Relaxed structures: Pnma PrScO3(100) on F-43m GaP(110)

1 cell of PrScO3(100) on 2 of GaP(110), with [001] along [001]; the film is strained by −3.1% and −4.4% in the plane and +3.3% along its normal. The learned potential PET-MAD placed the film on the substrate, for up to three pairs of terminations. DFT then relaxed up to 6 Å on each side of the interface, with the rest of the substrate held and the rest of the film rigid, and the same atoms of each slab alone.

The interface (20 Ga, 42 O, 20 P, 14 Pr and 14 Sc atoms), relaxed in r2SCAN+rVV10:
110
Lattice="0 5.4344 0 -7.6854 0 0 0 0 53.76" pbc="T T F"
P -3.849 1.202 7.34
P -0.006 1.202 7.34
Ga -5.77 2.338 7.94
Ga -1.927 2.338 7.94
Ga -3.843 0.001 9.39
Ga -0.001 0.001 9.39
P -5.766 4.078 9.476
P -1.924 4.078 9.476
P -3.843 1.336 11.367
P -0.001 1.336 11.367
Ga -5.763 2.704 11.404
Ga -1.92 2.704 11.404
Ga -3.843 0 13.303
Ga 0 0 13.303
P -5.764 4.076 13.303
P -1.921 4.076 13.303
P -3.843 1.359 15.224
P 0 1.359 15.224
Ga -5.764 2.717 15.224
Ga -1.921 2.717 15.224
Ga -3.843 0 17.146
Ga 0 0 17.146
P -5.764 4.076 17.146
P -1.921 4.076 17.146
P -3.843 1.359 19.067
P 0 1.359 19.067
Ga -5.764 2.717 19.067
Ga -1.921 2.717 19.067
P -5.765 4.058 21.005
P -1.922 4.085 20.978
Ga -7.675 5.43 20.987
Ga -3.855 5.431 20.987
P -3.843 1.369 22.904
P -0.002 1.37 22.904
Ga -1.922 2.73 22.895
Ga -5.765 2.749 22.977
Ga -3.716 5.348 24.723
Ga -0.132 5.348 24.722
P -1.923 3.843 24.925
P -5.766 4.071 24.945
O -3.645 0.863 26.423
O -0.21 0.863 26.422
Pr -5.771 1.855 27.05
Sc -3.814 4.635 27.678
Sc -0.046 4.634 27.676
Pr -1.928 1.853 27.835
O -1.93 4.146 27.877
O -5.773 5.136 27.893
O -7.267 2.862 28.63
O -4.277 2.862 28.63
O -3.531 0.206 29.406
O -0.329 0.205 29.405
Pr -5.775 4.547 30.192
O -1.929 2.41 30.251
Sc -3.855 1.899 30.512
Sc -0.004 1.896 30.513
O -5.771 1.35 30.79
Pr -1.931 4.673 30.896
O -7.32 3.549 31.714
O -4.228 3.556 31.71
O -3.459 0.848 32.325
O -0.388 0.83 32.322
Pr -5.771 1.97 33.127
O -1.941 4.059 33.28
Sc -3.853 4.61 33.516
Sc -0.01 4.61 33.515
O -5.765 5.157 33.753
Pr -1.934 1.813 33.9
O -4.241 2.933 34.699
O -7.314 2.952 34.701
O -3.474 0.235 35.327
O -0.402 0.217 35.328
Pr -5.776 4.528 36.13
O -1.922 2.439 36.276
Sc -3.852 1.892 36.513
Sc -0.008 1.892 36.511
O -5.783 1.341 36.748
Pr -1.928 4.689 36.9
O -4.233 3.547 37.707
O -7.302 3.566 37.704
O -3.459 0.848 38.322
O -0.388 0.83 38.32
Pr -5.771 1.97 39.125
O -1.941 4.059 39.278
Sc -3.853 4.61 39.514
Sc -0.01 4.61 39.513
O -5.765 5.157 39.751
Pr -1.934 1.813 39.898
O -4.241 2.933 40.697
O -7.314 2.952 40.699
O -3.474 0.235 41.324
O -0.402 0.217 41.326
Pr -5.78 4.53 42.145
O -1.937 2.447 42.294
Sc -3.858 1.88 42.533
Sc -0.018 1.878 42.531
O -5.782 1.351 42.746
Pr -1.939 4.726 42.884
O -7.383 3.563 43.714
O -4.175 3.565 43.717
O -3.471 0.752 44.265
O -0.404 0.752 44.263
Pr -5.781 1.857 45.222
Sc -7.647 4.449 45.518
Sc -3.915 4.45 45.521
Pr -1.94 1.717 45.943
O -5.782 5.087 45.907
O -1.938 4.677 46.006
O -7.6 2.659 46.407
O -3.967 2.661 46.41

The strained slab of Pnma PrScO3(100) alone (42 O, 14 Pr and 14 Sc atoms), relaxed in r2SCAN+rVV10:
70
Lattice="0 5.4344 0 -7.6854 0 0 0 0 33.6" pbc="T T F"
O -3.741 1.117 6.944
O -0.123 1.117 6.944
Pr -5.775 2.084 7.412
O -1.932 4.101 7.417
O -5.775 4.528 7.358
Sc -3.782 4.764 7.792
Sc -0.083 4.764 7.791
Pr -1.932 1.924 8.161
O -7.304 3.027 9.07
O -4.245 3.029 9.07
O -3.52 0.211 9.615
O -0.344 0.209 9.614
Pr -5.777 4.472 10.403
O -1.931 2.44 10.58
Sc -3.862 1.9 10.791
Sc -0.002 1.897 10.792
O -5.773 1.308 11.017
Pr -1.933 4.695 11.202
O -7.284 3.543 12.008
O -4.269 3.55 12.004
O -3.462 0.836 12.606
O -0.39 0.817 12.603
Pr -5.773 1.958 13.409
O -1.944 4.046 13.562
Sc -3.856 4.598 13.797
Sc -0.012 4.597 13.797
O -5.768 5.145 14.034
Pr -1.937 1.8 14.181
O -7.316 2.94 14.983
O -4.243 2.921 14.98
O -3.477 0.223 15.608
O -0.405 0.204 15.609
Pr -5.779 4.516 16.412
O -1.925 2.427 16.557
Sc -3.855 1.879 16.794
Sc -0.011 1.879 16.793
O -5.786 1.328 17.03
Pr -1.93 4.676 17.181
O -4.236 3.534 17.988
O -7.304 3.554 17.985
O -3.462 0.836 18.604
O -0.39 0.817 18.601
Pr -5.773 1.958 19.407
O -1.944 4.046 19.559
Sc -3.856 4.598 19.795
Sc -0.012 4.597 19.795
O -5.768 5.145 20.032
Pr -1.937 1.8 20.179
O -7.316 2.94 20.98
O -4.243 2.921 20.978
O -3.477 0.223 21.606
O -0.405 0.204 21.607
Pr -5.782 4.518 22.427
O -1.94 2.434 22.576
Sc -3.861 1.867 22.814
Sc -0.021 1.866 22.813
O -5.784 1.338 23.027
Pr -1.942 4.713 23.166
O -7.386 3.551 23.996
O -4.178 3.553 23.998
O -3.473 0.74 24.546
O -0.407 0.739 24.544
Pr -5.784 1.844 25.504
Sc -7.65 4.436 25.799
Sc -3.918 4.437 25.803
Pr -1.942 1.705 26.225
O -5.784 5.075 26.189
O -1.941 4.665 26.287
O -7.602 2.647 26.688
O -3.969 2.649 26.691
